Crystal record: Ca4FeMn2C5 (C2/m)

This crystal was derived from Ca4FeNi2C5 (C2/m; itself a constructed crystal) by replacing Ni by Mn.

Structure relaxed by PBEsol in a DFT program. Relaxed separately: the hybrid HSE06 and the machine-learned potential PET-OMat-S.

Computing times, on virtual CPUs of a shared AMD EPYC server
Method | k-points | One run
PBEsol | 9×9×4 | 90 s on 2 CPUs
r2SCAN | 9×9×4 | 2.3 min on 2 CPUs
HSE06 | 9×9×4 | 1.8 min on 16 CPUs
PET-OMat-S | n/a | under 1 s on 1 CPU
PBEsol+DMFT (w2dynamics) | 10×10×10 | not given
One run is the wall time to compute the 12-atom cell from scratch, at fixed geometry with those k-points, plus any analysis of its bands, orbitals and charges, which differs between methods. DMFT's k-points and times are for primitive cells, which can have fewer atoms, and one run covers its bands and all the iterations of its loop.

A machine-learned potential finds that this structure, once disturbed, distorts and gains at least 37 meV per atom. The formation energy's elemental references include diamond-cubic C and antiferromagnetic fcc Mn. HSE06 tends to make a metal's bands too wide and its moments too large, so a GGA is often nearer to measurement. Bulk Ca4FeMn2C5 was computed with parallel spins. At its relaxed geometry under PBEsol, the lower of two antiparallel starts ends about 20 meV per magnetic atom higher, and no other order was tried.

The crystal is monoclinic (C2/m). Its primitive cell in fractional coordinates:
a, b, c = 5.933, 5.933, 10.017 Å; α, β, γ = 111.64°, 111.64°, 35.69°
C 0.5 0.5 0
C 0.3237 0.3237 0.389
C 0.6763 0.6763 0.611
C 0.3974 0.3974 0.3156
C 0.6026 0.6026 0.6844
Ca 0.1059 0.1059 0.4106
Ca 0.8941 0.8941 0.5894
Ca 0.2622 0.2622 0.8304
Ca 0.7378 0.7378 0.1696
Fe 0 0 0
Mn 0.4583 0.4583 0.1625
Mn 0.5417 0.5417 0.8375

Property | Method and value
Formation energy (eV/atom) | PBEsol gives 0.048, PET-OMat-S gives −0.004
Spin moment per atom (μB) | PBEsol gives 0.50, HSE06 gives 0.74
Volume per atom (Å³) | PBEsol gives 15.80, PET-OMat-S gives 16.46
Bulk modulus (GPa) | PBEsol gives 80, PET-OMat-S gives 68

It has no band gap in PBEsol. It has none in HSE06 either. Dynamical mean-field theory (PBEsol+DMFT in w2dynamics; U = 6.6 eV and J = 0.82 eV on Fe d; U = 6 eV and J = 0.76 eV on Mn d) describes the paramagnet at 600 K. Such results depend on U and J. The paramagnet is a bad metal, in which d electrons of Mn scatter too strongly to form quasiparticles, so it has no mass enhancement. It has unscreened d moments of up to 2.4 μB.

At 0 K, PBEsol finds it unstable, with imaginary vibration at the zone centre (down to 102i cm⁻¹). In PBEsol it is unstable against its elements.